Relaxed structures: PtAgF6

One point defect at a time was put into PtAgF6: F vacancy; Ag-on-Pt antisite; H interstitial. The perfect cell has 32 atoms. Its lattice was held, and the atoms relaxed.

A neutral F vacancy in PtAgF6 (R-3), 32-atom cell, relaxed in r2SCAN:
31
Lattice="0 5.8784 4.8811 -5.0909 -2.9392 4.8811 5.0909 -2.9392 4.8811" pbc="T T T"
Pt 2.521 -1.469 2.453
F -1.044 -1.357 3.569
F 1.655 -0.163 3.572
F -0.731 1.562 3.602
Ag -0.026 -2.876 4.922
F -1.903 -3 6.202
F 3.249 -3.036 6.158
F -4.24 -1.267 6.185
F 0.943 -1.266 6.188
F -1.424 -0.016 6.192
F -1.7 3.04 6.178
F 0.959 4.298 6.216
F 3.449 -0.089 6.279
F 0.824 1.437 6.313
Pt 5.058 0.005 7.331
Pt 0.077 0.003 7.355
F -1.004 -4.291 8.446
F 1.654 -3.105 8.359
F -0.623 -1.431 8.44
F -3.529 0.115 8.407
F -3.271 2.989 8.394
F 4.169 1.281 8.469
F 1.843 3.01 8.473
F -0.739 1.249 8.573
Ag -2.52 -1.452 9.732
Ag 2.466 -1.503 9.721
F 1.03 1.313 10.946
F 0.646 -1.545 11.053
F -1.693 0.171 11.098
Pt 2.534 1.441 12.149
Ag 0.009 0.002 14.63

A neutral F vacancy in PtAgF6 (R-3), 32-atom cell, relaxed in PBEsol:
31
Lattice="0 5.9461 4.8686 -5.1494 -2.973 4.8686 5.1494 -2.973 4.8686" pbc="T T T"
Pt 2.558 -1.475 2.443
F -1.066 -1.413 3.55
F 1.713 -0.154 3.56
F -0.751 1.612 3.597
Ag -0.021 -2.926 4.892
F 3.289 -3.095 6.146
F -1.424 0.106 6.117
F -1.768 3.092 6.146
F -1.897 -3.058 6.173
F -4.335 -1.306 6.172
F 0.884 -1.316 6.172
F 0.994 4.382 6.196
F 3.511 -0.069 6.255
F 0.905 1.392 6.351
Pt 0.066 -0.025 7.349
Pt 5.121 0.002 7.307
F -1.023 -4.362 8.423
F 1.699 -3.142 8.355
F -0.715 -1.438 8.401
F -3.58 0.08 8.38
F 4.274 1.314 8.436
F -3.332 3.051 8.376
F 1.859 3.089 8.456
F -0.689 1.243 8.582
Ag -2.563 -1.47 9.728
Ag 2.51 -1.54 9.706
F 1.033 1.366 10.94
F 0.677 -1.6 11.009
F -1.74 0.179 11.067
Pt 2.552 1.461 12.123
Ag -0.003 0.001 14.595

A neutral Ag-on-Pt antisite in PtAgF6 (R-3), 32-atom cell, relaxed in r2SCAN:
{"group": "R-3", "cell": {"a": 10.182, "c": 14.643}, "sites": [["Ag", "3a", 0, 0, 0], ["Ag", "3b", 0, 0, 0.5], ["Ag", "9e", 0, 0.5, 0], ["F", "18f", 0.0069, 0.6864, 0.9102], ["F", "18f", 0.0077, 0.1858, 0.9099], ["F", "18f", 0.0202, 0.8464, 0.756], ["F", "18f", 0.0219, 0.848, 0.4148], ["Pt", "9d", 0, 0.5, 0.5]]}

A neutral Ag-on-Pt antisite in PtAgF6 (R-3), 32-atom cell, relaxed in PBEsol:
{"group": "R-3", "cell": {"a": 10.299, "c": 14.606}, "sites": [["Ag", "3a", 0, 0, 0], ["Ag", "3b", 0, 0, 0.5], ["Ag", "9e", 0, 0.5, 0], ["F", "18f", 0.0102, 0.6871, 0.9103], ["F", "18f", 0.0112, 0.1861, 0.9103], ["F", "18f", 0.0204, 0.8441, 0.7565], ["F", "18f", 0.0253, 0.8523, 0.4158], ["Pt", "9d", 0, 0.5, 0.5]]}

A neutral H interstitial in PtAgF6 (R-3), 32-atom cell, relaxed in r2SCAN:
33
Lattice="0 5.8784 4.8811 -5.0909 -2.9392 4.8811 5.0909 -2.9392 4.8811" pbc="T T T"
Pt -2.494 -1.466 2.47
F -0.795 1.567 3.533
F -0.941 -1.401 3.619
F 1.717 -0.054 3.616
Ag 2.54 1.583 5.011
F 0.499 1.295 6.03
F -1.898 -2.693 6.125
F 3.562 -0.062 6.149
F 3.278 -2.997 6.225
F -4.229 -1.303 6.235
F -1.665 3.116 6.188
F 1.002 4.451 6.218
H -1.916 -1.524 6.294
F 0.837 -1.406 6.272
F -1.737 -0.431 6.344
Pt -2.495 -4.215 7.292
Pt -0.023 -0.033 7.329
Pt 5.078 0.019 7.335
F 1.564 0.336 8.295
F 2.072 3.119 8.345
F -0.899 -4.114 8.365
F -0.892 1.337 8.373
F 4.191 1.331 8.421
F 1.757 -3.118 8.522
F -3.577 0.109 8.51
F -3.215 3.021 8.471
F -0.583 -1.348 8.625
Ag -0.051 -5.801 9.691
Ag 2.497 -1.37 9.732
Ag 0.175 2.86 9.654
F -1.619 0.437 10.967
F 0.766 -1.518 11.14
F 1.042 1.383 11.093

A neutral H interstitial in PtAgF6 (R-3), 32-atom cell, relaxed in PBEsol:
33
Lattice="0 5.9461 4.8686 -5.1494 -2.973 4.8686 5.1494 -2.973 4.8686" pbc="T T T"
Pt -2.53 -1.48 2.449
F -0.808 1.64 3.533
F -0.968 -1.448 3.588
F 1.766 -0.038 3.611
Ag 2.561 1.606 5.002
F 0.526 1.251 6.013
F -1.904 -2.743 6.117
F 3.629 -0.01 6.137
F 3.33 -3.057 6.196
F -4.299 -1.299 6.226
F -1.727 3.146 6.164
F 1.021 4.557 6.201
H -1.91 -1.577 6.301
F 0.815 -1.452 6.262
F -1.734 -0.465 6.338
Pt -2.534 -4.256 7.278
Pt -0.023 -0.064 7.315
F 1.571 0.294 8.278
F 2.052 3.186 8.325
F -0.936 -4.195 8.352
F -0.869 1.326 8.352
F 4.284 1.378 8.396
F -3.273 3.091 8.442
F 1.809 -3.144 8.486
F -3.623 0.1 8.495
F -0.615 -1.362 8.612
Ag 0.165 2.891 9.609
Ag -0.042 -5.847 9.675
Ag 2.532 -1.393 9.695
F -1.691 0.441 10.94
F 0.809 -1.55 11.107
F 1.055 1.439 11.061
Pt -0.001 -2.93 12.187
